Relaxed structures from a DFT study of these cases:
- RuO4 adsorbed on a full inhibitor layer of C6H6 (bound by C6H6 → C6H6*; 2.5 per nm²) on bare Ru(0001)
- the reaction RuO4 → RuO3* + O* at a full inhibitor layer of C6H6 (bound by C6H6 → C6H6*; 2.5 per nm²) on bare Ru(0001)
- RuO4 adsorbed on a full inhibitor layer of C6H6 (bound by C6H6 → C6H6*; 2.5 per nm²), less one molecule per cell, on bare Ru(0001)

They can include metastable forms and reference structures, such as a clean host or a free molecule. Learned potentials proposed many of the starting structures, and made any amorphous part.

A slab (C24H24O4Ru101), relaxed in r2SCAN+rVV10 with the first 50 atoms held:
153
Lattice="13.485 0 0 -6.7425 11.6784 0 0 0 25" pbc="T T F"
Ru 0 1.557 6
Ru 2.697 1.557 6
Ru 5.394 1.557 6
Ru 8.091 1.557 6
Ru 10.788 1.557 6
Ru -1.349 3.893 6
Ru 1.348 3.893 6
Ru 4.045 3.893 6
Ru 6.742 3.893 6
Ru 9.439 3.893 6
Ru -2.697 6.229 6
Ru 0 6.229 6
Ru 2.697 6.229 6
Ru 5.394 6.229 6
Ru 8.091 6.229 6
Ru -4.046 8.564 6
Ru -1.349 8.564 6
Ru 1.348 8.564 6
Ru 4.045 8.564 6
Ru 6.742 8.564 6
Ru -5.394 10.9 6
Ru -2.697 10.9 6
Ru 0 10.9 6
Ru 2.697 10.9 6
Ru 5.394 10.9 6
Ru 1.348 0.779 8.126
Ru 4.045 0.779 8.126
Ru 6.742 0.779 8.126
Ru 9.439 0.779 8.126
Ru 12.136 0.779 8.126
Ru 0 3.114 8.126
Ru 2.697 3.114 8.126
Ru 5.394 3.114 8.126
Ru 8.091 3.114 8.126
Ru 10.788 3.114 8.126
Ru -1.349 5.45 8.126
Ru 1.348 5.45 8.126
Ru 4.045 5.45 8.126
Ru 6.742 5.45 8.126
Ru 9.439 5.45 8.126
Ru -2.697 7.786 8.126
Ru 0 7.786 8.126
Ru 2.697 7.786 8.126
Ru 5.394 7.786 8.126
Ru 8.091 7.786 8.126
Ru -4.046 10.121 8.126
Ru -1.349 10.121 8.126
Ru 1.348 10.121 8.126
Ru 4.045 10.121 8.126
Ru 6.742 10.121 8.126
Ru 2.702 1.548 10.25
Ru 5.393 1.545 10.249
Ru -0.004 1.557 10.241
Ru -1.355 3.889 10.234
Ru 1.353 3.893 10.244
Ru 9.451 3.896 10.248
Ru -2.714 6.239 10.245
Ru 0.015 6.224 10.229
Ru 2.696 6.207 10.245
Ru 5.386 6.236 10.249
Ru -4.046 8.561 10.244
Ru -1.357 8.552 10.228
Ru 1.343 8.579 10.23
Ru 4.053 8.562 10.234
Ru -5.391 10.903 10.242
Ru -2.698 10.907 10.235
Ru 0.019 10.908 10.246
Ru 2.695 10.902 10.244
Ru 5.397 10.895 10.241
Ru 8.098 1.571 10.267
Ru 10.792 1.568 10.251
Ru 4.055 3.88 10.269
Ru 6.743 3.893 10.254
Ru 8.075 6.226 10.268
Ru 6.732 8.563 10.25
Ru 0.001 7.784 12.25
Ru 1.315 0.758 12.293
Ru 6.789 0.763 12.282
Ru 9.449 0.791 12.289
Ru 12.173 0.758 12.293
Ru 0.017 3.092 12.317
Ru 2.708 3.095 12.289
Ru 1.321 5.397 12.334
Ru 4.014 5.418 12.283
Ru -1.384 5.51 12.322
Ru 9.431 5.495 12.281
Ru 2.663 7.722 12.32
Ru -2.729 7.834 12.335
Ru 8.076 7.785 12.289
Ru -4.07 10.12 12.319
Ru -1.275 10.12 12.32
Ru 1.413 10.12 12.337
Ru 4.059 10.147 12.32
Ru 6.745 10.159 12.294
Ru 4.052 0.736 12.357
Ru 5.4 3.061 12.376
Ru 8.138 3.14 12.377
Ru 10.826 3.14 12.357
Ru 6.699 5.472 12.377
Ru 5.354 7.801 12.355
O -6.736 11.676 13.953
C -0.768 2.949 14.434
C -2.037 3.647 14.423
C 0.608 5.041 14.412
C -1.925 5.099 14.443
C -0.664 5.757 14.432
C 3.296 7.449 14.44
C 4.613 8.073 14.421
C 2.098 8.214 14.437
C -2.669 8.629 14.412
C -1.412 9.371 14.431
C 4.586 9.521 14.434
C 2.088 9.673 14.413
C -1.352 10.792 14.441
C -3.792 10.865 14.434
C -2.553 11.615 14.421
C 6.396 2.505 14.464
C 7.791 2.892 14.509
C 5.362 3.483 14.509
C 0.493 3.588 14.457
C 8.121 4.276 14.464
C 5.724 4.885 14.464
C 7.088 5.291 14.508
C -3.87 9.454 14.458
C 3.405 10.297 14.461
H -0.832 1.925 14.747
H 5.507 9.975 14.748
H 6.154 1.507 14.801
H 1.333 3.007 14.829
H 9.106 4.566 14.803
H 4.981 5.592 14.804
H -2.774 5.683 14.785
H 3.212 6.42 14.779
H -0.655 6.786 14.773
H 1.201 7.71 14.776
H -0.525 8.849 14.77
H -4.792 9.017 14.832
H -0.422 11.236 14.782
H 3.49 11.314 14.837
H -4.647 11.433 14.75
H 8.503 2.186 14.923
H 4.395 3.219 14.924
H 7.343 6.261 14.923
H 4.184 0.839 15.032
H 10.67 3.19 15.034
H 1.408 5.473 15.012
H 5.393 7.626 15.036
H -2.694 7.718 15.011
H 1.311 10.155 15.006
Ru -6.734 11.677 15.842
O 11.896 0.48 16.287
O 1.224 1.14 16.286
O 7.131 10.053 16.287

A slab (C24H24O4Ru101, net moment 1.9 μB), relaxed in r2SCAN+rVV10 with the first 50 atoms held:
153
Lattice="13.485 0 0 -6.7425 11.6784 0 0 0 25" pbc="T T F"
Ru 0 1.557 6
Ru 2.697 1.557 6
Ru 5.394 1.557 6
Ru 8.091 1.557 6
Ru 10.788 1.557 6
Ru -1.349 3.893 6
Ru 1.348 3.893 6
Ru 4.045 3.893 6
Ru 6.742 3.893 6
Ru 9.439 3.893 6
Ru -2.697 6.229 6
Ru 0 6.229 6
Ru 2.697 6.229 6
Ru 5.394 6.229 6
Ru 8.091 6.229 6
Ru -4.046 8.564 6
Ru -1.349 8.564 6
Ru 1.348 8.564 6
Ru 4.045 8.564 6
Ru 6.742 8.564 6
Ru -5.394 10.9 6
Ru -2.697 10.9 6
Ru 0 10.9 6
Ru 2.697 10.9 6
Ru 5.394 10.9 6
Ru 1.348 0.779 8.126
Ru 4.045 0.779 8.126
Ru 6.742 0.779 8.126
Ru 9.439 0.779 8.126
Ru 12.136 0.779 8.126
Ru 0 3.114 8.126
Ru 2.697 3.114 8.126
Ru 5.394 3.114 8.126
Ru 8.091 3.114 8.126
Ru 10.788 3.114 8.126
Ru -1.349 5.45 8.126
Ru 1.348 5.45 8.126
Ru 4.045 5.45 8.126
Ru 6.742 5.45 8.126
Ru 9.439 5.45 8.126
Ru -2.697 7.786 8.126
Ru 0 7.786 8.126
Ru 2.697 7.786 8.126
Ru 5.394 7.786 8.126
Ru 8.091 7.786 8.126
Ru -4.046 10.121 8.126
Ru -1.349 10.121 8.126
Ru 1.348 10.121 8.126
Ru 4.045 10.121 8.126
Ru 6.742 10.121 8.126
Ru 5.394 1.545 10.249
Ru -0.004 1.559 10.24
Ru -1.356 3.889 10.235
Ru 1.354 3.894 10.245
Ru 9.451 3.896 10.248
Ru -2.713 6.239 10.245
Ru 0.015 6.224 10.228
Ru 2.696 6.208 10.245
Ru 5.385 6.236 10.249
Ru -4.045 8.56 10.245
Ru -1.357 8.552 10.227
Ru 1.343 8.579 10.229
Ru 4.054 8.561 10.235
Ru -5.389 10.902 10.241
Ru -2.698 10.908 10.236
Ru 0.019 10.908 10.246
Ru 2.695 10.902 10.246
Ru 5.395 10.894 10.24
Ru 2.704 1.549 10.251
Ru 8.098 1.57 10.268
Ru 10.791 1.569 10.252
Ru 4.055 3.88 10.269
Ru 6.743 3.893 10.254
Ru 8.076 6.226 10.269
Ru 6.732 8.562 10.251
Ru 0.001 7.784 12.248
Ru 1.304 0.754 12.295
Ru 6.788 0.763 12.283
Ru 9.45 0.79 12.29
Ru 12.184 0.75 12.295
Ru 0.017 3.095 12.315
Ru 2.708 3.095 12.29
Ru 1.321 5.4 12.333
Ru 4.014 5.419 12.283
Ru -1.384 5.509 12.321
Ru 9.432 5.494 12.283
Ru 2.664 7.723 12.32
Ru -2.726 7.833 12.334
Ru 8.076 7.786 12.29
Ru -4.067 10.119 12.317
Ru -1.275 10.121 12.319
Ru 1.411 10.118 12.336
Ru 4.056 10.145 12.318
Ru 6.747 10.171 12.296
Ru 4.051 0.736 12.357
Ru 5.401 3.061 12.376
Ru 8.137 3.141 12.376
Ru 10.826 3.14 12.357
Ru 6.698 5.472 12.377
Ru 5.354 7.802 12.355
O -6.736 11.675 13.895
C -0.753 2.95 14.437
C -2.025 3.643 14.423
C 0.615 5.045 14.411
C -1.918 5.095 14.442
C -0.659 5.757 14.43
C 3.297 7.455 14.44
C 4.611 8.085 14.421
C 2.097 8.218 14.435
C -2.669 8.623 14.411
C -1.414 9.369 14.429
C 4.579 9.532 14.437
C 2.082 9.676 14.412
C -1.358 10.79 14.44
C -3.799 10.855 14.438
C -2.562 11.609 14.421
C 6.4 2.505 14.464
C 7.795 2.894 14.508
C 5.363 3.481 14.509
C 0.504 3.593 14.458
C 8.121 4.28 14.464
C 5.723 4.883 14.465
C 7.087 5.293 14.508
C -3.871 9.445 14.459
C 3.396 10.303 14.462
H -0.81 1.925 14.749
H 5.497 9.992 14.75
H 6.16 1.507 14.801
H 1.344 3.01 14.829
H 9.106 4.571 14.802
H 4.979 5.589 14.805
H -2.768 5.676 14.786
H 3.216 6.427 14.78
H -0.653 6.787 14.77
H 1.201 7.711 14.774
H -0.525 8.848 14.768
H -4.794 9.008 14.833
H -0.429 11.236 14.783
H 3.483 11.32 14.838
H -4.657 11.417 14.753
H 8.509 2.191 14.924
H 4.398 3.213 14.925
H 7.338 6.263 14.925
H 4.172 0.835 15.028
H 10.682 3.182 15.031
H 1.415 5.481 15.008
H 5.396 7.639 15.033
H -2.691 7.711 15.007
H 1.302 10.156 15.004
Ru -6.735 11.676 15.87
O 11.871 0.502 16.227
O 1.253 1.152 16.227
O 7.125 10.021 16.229

A slab (C24H24O4Ru101), relaxed in r2SCAN+rVV10 with the first 50 atoms held:
153
Lattice="13.485 0 0 -6.7425 11.6784 0 0 0 25" pbc="T T F"
Ru 0 1.557 6
Ru 2.697 1.557 6
Ru 5.394 1.557 6
Ru 8.091 1.557 6
Ru 10.788 1.557 6
Ru -1.349 3.893 6
Ru 1.348 3.893 6
Ru 4.045 3.893 6
Ru 6.742 3.893 6
Ru 9.439 3.893 6
Ru -2.697 6.229 6
Ru 0 6.229 6
Ru 2.697 6.229 6
Ru 5.394 6.229 6
Ru 8.091 6.229 6
Ru -4.046 8.564 6
Ru -1.349 8.564 6
Ru 1.348 8.564 6
Ru 4.045 8.564 6
Ru 6.742 8.564 6
Ru -5.394 10.9 6
Ru -2.697 10.9 6
Ru 0 10.9 6
Ru 2.697 10.9 6
Ru 5.394 10.9 6
Ru 1.348 0.779 8.126
Ru 4.045 0.779 8.126
Ru 6.742 0.779 8.126
Ru 9.439 0.779 8.126
Ru 12.136 0.779 8.126
Ru 0 3.114 8.126
Ru 2.697 3.114 8.126
Ru 5.394 3.114 8.126
Ru 8.091 3.114 8.126
Ru 10.788 3.114 8.126
Ru -1.349 5.45 8.126
Ru 1.348 5.45 8.126
Ru 4.045 5.45 8.126
Ru 6.742 5.45 8.126
Ru 9.439 5.45 8.126
Ru -2.697 7.786 8.126
Ru 0 7.786 8.126
Ru 2.697 7.786 8.126
Ru 5.394 7.786 8.126
Ru 8.091 7.786 8.126
Ru -4.046 10.121 8.126
Ru -1.349 10.121 8.126
Ru 1.348 10.121 8.126
Ru 4.045 10.121 8.126
Ru 6.742 10.121 8.126
Ru -0.007 1.553 10.244
Ru 2.703 1.564 10.235
Ru 10.792 1.562 10.214
Ru -1.365 3.896 10.248
Ru 1.366 3.901 10.238
Ru 6.734 3.899 10.221
Ru -0.003 6.232 10.24
Ru 2.701 6.219 10.249
Ru -4.039 8.559 10.235
Ru -1.352 8.561 10.244
Ru 1.335 8.573 10.242
Ru 4.048 8.56 10.229
Ru -2.702 10.901 10.236
Ru 5.399 1.555 10.259
Ru 8.082 1.552 10.255
Ru 4.049 3.894 10.267
Ru 9.441 3.897 10.265
Ru -2.703 6.23 10.262
Ru 5.382 6.237 10.257
Ru 8.084 6.229 10.257
Ru 6.736 8.563 10.258
Ru -5.393 10.899 10.254
Ru 0.008 10.896 10.263
Ru 2.694 10.896 10.253
Ru 5.396 10.924 10.263
Ru 4.036 0.757 12.273
Ru 6.79 0.761 12.302
Ru 9.408 0.769 12.316
Ru 2.651 3.093 12.342
Ru 5.385 3.079 12.334
Ru 8.095 3.125 12.35
Ru 0.012 3.24 12.297
Ru 10.796 3.161 12.348
Ru -1.36 5.413 12.292
Ru 1.322 5.435 12.28
Ru 3.982 5.423 12.298
Ru 9.474 5.426 12.298
Ru 6.732 5.472 12.338
Ru 2.678 7.742 12.334
Ru -0.011 7.759 12.278
Ru 8.082 7.797 12.283
Ru 4.074 10.132 12.337
Ru 6.755 10.14 12.276
Ru 1.359 0.761 12.384
Ru -2.718 7.728 12.397
Ru 5.359 7.803 12.352
Ru -4.064 10.118 12.367
Ru -1.304 10.135 12.398
Ru 1.41 10.14 12.35
Ru 12.195 0.783 12.47
O 10.678 1.593 13.587
O 0.052 0.128 13.933
O 2.07 1.917 13.968
Ru 0.142 2.054 14.426
C 6.693 2.386 14.428
C 8.091 4.415 14.426
C 5.627 4.608 14.415
C 2.283 9.742 14.428
C 7.993 2.993 14.501
C 5.496 3.174 14.481
C 6.912 5.248 14.468
C 3.341 7.467 14.458
C 4.694 8.018 14.452
C -3.463 8.054 14.466
C -2.035 8.058 14.479
C 2.187 8.295 14.456
C -4.194 9.317 14.454
C -1.308 9.323 14.478
C 4.774 9.463 14.491
C 3.629 10.294 14.497
C -3.484 10.554 14.459
C -2.027 10.557 14.471
H 6.628 1.329 14.694
H 9.047 4.86 14.707
H 4.76 5.188 14.716
H 8.839 2.412 14.845
H 3.193 6.454 14.816
H 1.256 7.841 14.78
H -5.211 9.318 14.833
H 5.714 9.92 14.781
H 3.747 11.322 14.82
H -3.994 11.44 14.824
H 4.58 2.748 14.877
H 6.998 6.232 14.913
H -3.972 7.187 14.876
H -1.524 7.188 14.88
H -0.317 9.319 14.914
H 1.509 10.311 14.946
H -1.543 11.429 14.9
H 5.436 7.481 15.039
O -0.341 2.911 15.793
H 2.302 3.662 15.989
H 0.351 5.149 16.082
C 2.376 4.606 16.518
C 1.272 5.454 16.566
H 4.414 4.303 17.135
C 3.558 4.97 17.156
C 1.356 6.661 17.252
H 0.493 7.316 17.303
C 3.646 6.187 17.824
C 2.544 7.033 17.873
H 4.569 6.47 18.318
H 2.609 7.978 18.399

A slab (C18H18O4Ru101), relaxed in r2SCAN+rVV10 with the first 50 atoms held:
141
Lattice="13.485 0 0 -6.7425 11.6784 0 0 0 22.5" pbc="T T F"
Ru 0 1.557 6
Ru 2.697 1.557 6
Ru 5.394 1.557 6
Ru 8.091 1.557 6
Ru 10.788 1.557 6
Ru -1.349 3.893 6
Ru 1.348 3.893 6
Ru 4.045 3.893 6
Ru 6.742 3.893 6
Ru 9.439 3.893 6
Ru -2.697 6.229 6
Ru 0 6.229 6
Ru 2.697 6.229 6
Ru 5.394 6.229 6
Ru 8.091 6.229 6
Ru -4.046 8.564 6
Ru -1.349 8.564 6
Ru 1.348 8.564 6
Ru 4.045 8.564 6
Ru 6.742 8.564 6
Ru -5.394 10.9 6
Ru -2.697 10.9 6
Ru 0 10.9 6
Ru 2.697 10.9 6
Ru 5.394 10.9 6
Ru 1.348 0.779 8.126
Ru 4.045 0.779 8.126
Ru 6.742 0.779 8.126
Ru 9.439 0.779 8.126
Ru 12.136 0.779 8.126
Ru 0 3.114 8.126
Ru 2.697 3.114 8.126
Ru 5.394 3.114 8.126
Ru 8.091 3.114 8.126
Ru 10.788 3.114 8.126
Ru -1.349 5.45 8.126
Ru 1.348 5.45 8.126
Ru 4.045 5.45 8.126
Ru 6.742 5.45 8.126
Ru 9.439 5.45 8.126
Ru -2.697 7.786 8.126
Ru 0 7.786 8.126
Ru 2.697 7.786 8.126
Ru 5.394 7.786 8.126
Ru 8.091 7.786 8.126
Ru -4.046 10.121 8.126
Ru -1.349 10.121 8.126
Ru 1.348 10.121 8.126
Ru 4.045 10.121 8.126
Ru 6.742 10.121 8.126
Ru 2.696 1.554 10.238
Ru 5.397 1.556 10.247
Ru 10.793 1.557 10.238
Ru -1.343 3.895 10.225
Ru 9.439 3.893 10.247
Ru 0.01 6.227 10.237
Ru 5.392 6.227 10.247
Ru -1.353 8.556 10.237
Ru 1.345 8.572 10.237
Ru 4.04 8.568 10.224
Ru 6.741 8.568 10.238
Ru -2.699 10.894 10.224
Ru -0.003 1.556 10.261
Ru 8.088 1.565 10.255
Ru 1.346 3.898 10.26
Ru 4.056 3.893 10.256
Ru 6.745 3.892 10.268
Ru -2.693 6.221 10.276
Ru 2.706 6.231 10.276
Ru 8.086 6.22 10.255
Ru -4.035 8.565 10.262
Ru -5.39 10.9 10.264
Ru -0.005 10.903 10.275
Ru 2.696 10.894 10.261
Ru 5.399 10.895 10.261
Ru 1.338 0.763 12.3
Ru 4.045 0.795 12.325
Ru 6.782 0.762 12.297
Ru 9.414 0.764 12.279
Ru 12.16 0.775 12.299
Ru 0.033 3.086 12.35
Ru 2.701 3.142 12.279
Ru 5.367 3.139 12.349
Ru 10.778 3.101 12.323
Ru 4.016 5.423 12.298
Ru 1.356 5.459 12.301
Ru 6.781 5.46 12.349
Ru 9.432 5.489 12.296
Ru -2.689 7.77 12.302
Ru 0 7.786 12.269
Ru 5.412 7.779 12.323
Ru 8.118 7.767 12.278
Ru -1.326 10.092 12.349
Ru 1.339 10.12 12.301
Ru 6.738 10.139 12.3
Ru 8.087 3.076 12.352
Ru -1.328 5.48 12.354
Ru 2.662 7.783 12.352
Ru -4.082 10.103 12.351
Ru 4.055 10.16 12.351
O 8.039 2.85 14.295
O 5.195 3.293 14.294
O 7.002 5.532 14.294
C 5.136 0.078 14.408
C -1.189 2.405 14.401
C 10.846 4.406 14.42
C -0.177 4.656 14.431
C 4.247 7.184 14.416
C 2.798 9.19 14.434
C 5.253 9.441 14.403
C -2.641 9.509 14.436
C -4.068 11.522 14.403
C 3.842 0.688 14.463
C 10.975 2.983 14.463
C -0.015 3.225 14.49
C -1.477 5.262 14.489
C 2.925 7.761 14.487
C 5.415 8.008 14.463
C 3.955 10.046 14.492
C -3.955 10.094 14.494
C -1.457 10.321 14.483
H 1.717 0.29 14.682
H 5.99 0.695 14.693
H 12.396 1.352 14.68
H 9.882 4.83 14.705
H 0.68 5.262 14.723
H 4.363 6.137 14.702
H -2.552 8.462 14.728
H 1.844 9.628 14.728
H 6.114 10.055 14.682
H 3.761 1.698 14.845
H 10.146 2.398 14.841
H 6.336 7.584 14.844
H 0.898 2.822 14.914
H -1.579 6.242 14.938
H 2.128 7.18 14.935
H -4.768 9.511 14.914
H -0.561 9.914 14.937
H 3.848 11.04 14.914
Ru 6.745 3.892 15.121
O 6.739 3.891 16.805

A slab (C18H18O4Ru101), relaxed in r2SCAN+rVV10 with the first 50 atoms held:
141
Lattice="13.485 0 0 -6.7425 11.6784 0 0 0 22.5" pbc="T T F"
Ru 0 1.557 6
Ru 2.697 1.557 6
Ru 5.394 1.557 6
Ru 8.091 1.557 6
Ru 10.788 1.557 6
Ru -1.349 3.893 6
Ru 1.348 3.893 6
Ru 4.045 3.893 6
Ru 6.742 3.893 6
Ru 9.439 3.893 6
Ru -2.697 6.229 6
Ru 0 6.229 6
Ru 2.697 6.229 6
Ru 5.394 6.229 6
Ru 8.091 6.229 6
Ru -4.046 8.564 6
Ru -1.349 8.564 6
Ru 1.348 8.564 6
Ru 4.045 8.564 6
Ru 6.742 8.564 6
Ru -5.394 10.9 6
Ru -2.697 10.9 6
Ru 0 10.9 6
Ru 2.697 10.9 6
Ru 5.394 10.9 6
Ru 1.348 0.779 8.126
Ru 4.045 0.779 8.126
Ru 6.742 0.779 8.126
Ru 9.439 0.779 8.126
Ru 12.136 0.779 8.126
Ru 0 3.114 8.126
Ru 2.697 3.114 8.126
Ru 5.394 3.114 8.126
Ru 8.091 3.114 8.126
Ru 10.788 3.114 8.126
Ru -1.349 5.45 8.126
Ru 1.348 5.45 8.126
Ru 4.045 5.45 8.126
Ru 6.742 5.45 8.126
Ru 9.439 5.45 8.126
Ru -2.697 7.786 8.126
Ru 0 7.786 8.126
Ru 2.697 7.786 8.126
Ru 5.394 7.786 8.126
Ru 8.091 7.786 8.126
Ru -4.046 10.121 8.126
Ru -1.349 10.121 8.126
Ru 1.348 10.121 8.126
Ru 4.045 10.121 8.126
Ru 6.742 10.121 8.126
Ru 8.096 1.548 10.224
Ru 2.697 1.557 10.239
Ru 10.796 1.551 10.243
Ru -1.337 3.901 10.216
Ru 0.005 6.224 10.243
Ru -1.354 8.554 10.233
Ru 1.345 8.559 10.238
Ru 4.04 8.569 10.224
Ru 6.743 8.571 10.236
Ru -2.699 10.894 10.225
Ru -0.001 1.558 10.261
Ru 5.406 1.561 10.277
Ru 1.348 3.894 10.259
Ru 4.051 3.893 10.25
Ru 6.755 3.882 10.273
Ru 9.434 3.884 10.266
Ru -2.7 6.222 10.272
Ru 2.707 6.23 10.265
Ru 5.401 6.222 10.257
Ru 8.083 6.222 10.264
Ru -4.034 8.569 10.263
Ru -5.389 10.903 10.267
Ru -0.012 10.901 10.263
Ru 2.702 10.899 10.252
Ru 5.401 10.897 10.256
Ru 6.743 0.743 12.328
Ru 1.344 0.761 12.307
Ru 4.064 0.792 12.339
Ru 9.458 0.773 12.305
Ru 12.138 0.779 12.293
Ru 2.716 3.134 12.277
Ru 10.81 3.119 12.319
Ru 1.368 5.448 12.305
Ru 4.009 5.419 12.292
Ru -1.342 5.484 12.347
Ru 9.425 5.481 12.303
Ru -2.696 7.778 12.305
Ru -0.007 7.784 12.266
Ru 2.663 7.778 12.342
Ru 5.393 7.8 12.324
Ru 8.115 7.775 12.279
Ru -1.321 10.102 12.335
Ru 1.341 10.072 12.291
Ru 6.73 10.14 12.293
Ru 0.046 3.085 12.356
Ru 5.338 3.131 12.373
Ru 8.13 3.123 12.405
Ru 6.756 5.517 12.364
Ru -4.088 10.102 12.367
Ru 4.054 10.182 12.361
O 8.124 1.468 13.59
O 6.718 5.713 14.339
C -1.223 2.446 14.405
O 5.469 3.102 14.359
C -2.476 4.572 14.446
C -0.009 4.591 14.405
C 4.19 7.29 14.442
C 2.7 9.262 14.401
C -2.74 9.493 14.415
C 5.145 9.572 14.424
C -4.169 11.502 14.386
C 5.032 0.066 14.482
C 3.744 0.668 14.488
C 10.998 3.137 14.458
C 0.021 3.156 14.496
C -1.251 5.314 14.492
C 2.857 7.835 14.483
C 5.338 8.14 14.468
C -4.051 10.073 14.501
C 3.836 10.142 14.499
C -1.552 10.307 14.474
Ru 7.067 3.95 14.6
H 1.609 0.266 14.657
H 12.267 1.387 14.677
H 0.909 5.122 14.672
H 10.09 5.074 14.746
H 4.334 6.251 14.733
H -2.647 8.439 14.686
H 1.726 9.683 14.669
H 5.988 10.201 14.717
H 5.87 0.677 14.803
H 3.646 1.679 14.865
H 10.124 2.641 14.869
H 0.897 2.671 14.912
H -1.248 6.31 14.919
H 2.061 7.244 14.921
H 6.259 7.743 14.872
H -4.866 9.486 14.912
H -0.668 9.888 14.941
H 3.687 11.142 14.891
O 8.256 3.511 15.727

A slab (C18H18Ru100), relaxed in r2SCAN+rVV10 with the first 50 atoms held:
136
Lattice="13.485 0 0 -6.7425 11.6784 0 0 0 22.5" pbc="T T F"
Ru 0 1.557 6
Ru 2.697 1.557 6
Ru 5.394 1.557 6
Ru 8.091 1.557 6
Ru 10.788 1.557 6
Ru -1.349 3.893 6
Ru 1.348 3.893 6
Ru 4.045 3.893 6
Ru 6.742 3.893 6
Ru 9.439 3.893 6
Ru -2.697 6.229 6
Ru 0 6.229 6
Ru 2.697 6.229 6
Ru 5.394 6.229 6
Ru 8.091 6.229 6
Ru -4.046 8.564 6
Ru -1.349 8.564 6
Ru 1.348 8.564 6
Ru 4.045 8.564 6
Ru 6.742 8.564 6
Ru -5.394 10.9 6
Ru -2.697 10.9 6
Ru 0 10.9 6
Ru 2.697 10.9 6
Ru 5.394 10.9 6
Ru 1.348 0.779 8.126
Ru 4.045 0.779 8.126
Ru 6.742 0.779 8.126
Ru 9.439 0.779 8.126
Ru 12.136 0.779 8.126
Ru 0 3.114 8.126
Ru 2.697 3.114 8.126
Ru 5.394 3.114 8.126
Ru 8.091 3.114 8.126
Ru 10.788 3.114 8.126
Ru -1.349 5.45 8.126
Ru 1.348 5.45 8.126
Ru 4.045 5.45 8.126
Ru 6.742 5.45 8.126
Ru 9.439 5.45 8.126
Ru -2.697 7.786 8.126
Ru 0 7.786 8.126
Ru 2.697 7.786 8.126
Ru 5.394 7.786 8.126
Ru 8.091 7.786 8.126
Ru -4.046 10.121 8.126
Ru -1.349 10.121 8.126
Ru 1.348 10.121 8.126
Ru 4.045 10.121 8.126
Ru 6.742 10.121 8.126
Ru 10.782 1.562 10.245
Ru -1.347 3.88 10.226
Ru 1.354 3.901 10.241
Ru -0.012 6.229 10.236
Ru 5.389 6.224 10.25
Ru 8.081 6.225 10.243
Ru 1.342 8.565 10.242
Ru 4.049 8.565 10.231
Ru 6.747 8.564 10.23
Ru -2.697 10.9 10.225
Ru 0.001 1.557 10.26
Ru 2.696 1.558 10.256
Ru 5.402 1.552 10.254
Ru 8.089 1.554 10.263
Ru 4.046 3.889 10.259
Ru 6.742 3.889 10.254
Ru 9.445 3.887 10.251
Ru -2.699 6.225 10.259
Ru 2.695 6.232 10.261
Ru -4.041 8.56 10.264
Ru -1.352 8.563 10.251
Ru -5.391 10.901 10.26
Ru -0.004 10.906 10.269
Ru 2.694 10.893 10.258
Ru 5.394 10.889 10.257
Ru 1.313 0.766 12.3
Ru 4.052 0.816 12.349
Ru 6.797 0.801 12.319
Ru 9.429 0.815 12.293
Ru 12.144 0.788 12.275
Ru 2.719 3.136 12.287
Ru 8.087 3.115 12.304
Ru 10.757 3.103 12.3
Ru 5.406 3.151 12.297
Ru 4.084 5.41 12.293
Ru 6.771 5.411 12.297
Ru 9.387 5.472 12.283
Ru 8.096 7.742 12.278
Ru -2.721 7.758 12.302
Ru 0.024 7.782 12.288
Ru 2.704 7.789 12.331
Ru -4.082 10.095 12.342
Ru -1.321 10.097 12.339
Ru 1.345 10.132 12.299
Ru 6.73 10.131 12.311
Ru 0.032 3.056 12.393
Ru -1.412 5.456 12.36
Ru 1.356 5.471 12.378
Ru 5.429 7.742 12.369
Ru 4.047 10.171 12.361
C -1.554 4.36 14.407
C 0.325 5.986 14.431
C 4.477 7.309 14.441
C 3.134 7.872 14.442
C 3.005 9.311 14.433
C -2.718 9.498 14.413
C 5.457 9.577 14.401
C -3.979 11.621 14.413
C -1.51 11.654 14.419
C 3.991 0.691 14.49
C -0.598 3.265 14.472
C 0.801 3.548 14.47
C 1.283 4.925 14.486
C -1.099 5.713 14.471
C 5.628 8.146 14.497
C -3.978 10.185 14.485
C -1.471 10.215 14.475
C 4.149 10.166 14.507
H 1.837 0.455 14.687
H 6.14 0.517 14.692
H 10.912 4.154 14.731
H -2.717 8.445 14.698
H 2.045 9.737 14.727
H 6.305 10.212 14.678
H 4.586 6.275 14.765
H 0.621 6.976 14.766
H 3.982 1.697 14.895
H -0.944 2.322 14.88
H 1.476 2.789 14.856
H 2.254 5.11 14.935
H -1.749 6.465 14.902
H 6.568 7.752 14.869
H -4.832 9.671 14.91
H -0.608 9.731 14.92
H 4.04 11.178 14.88
H 2.386 7.315 14.991
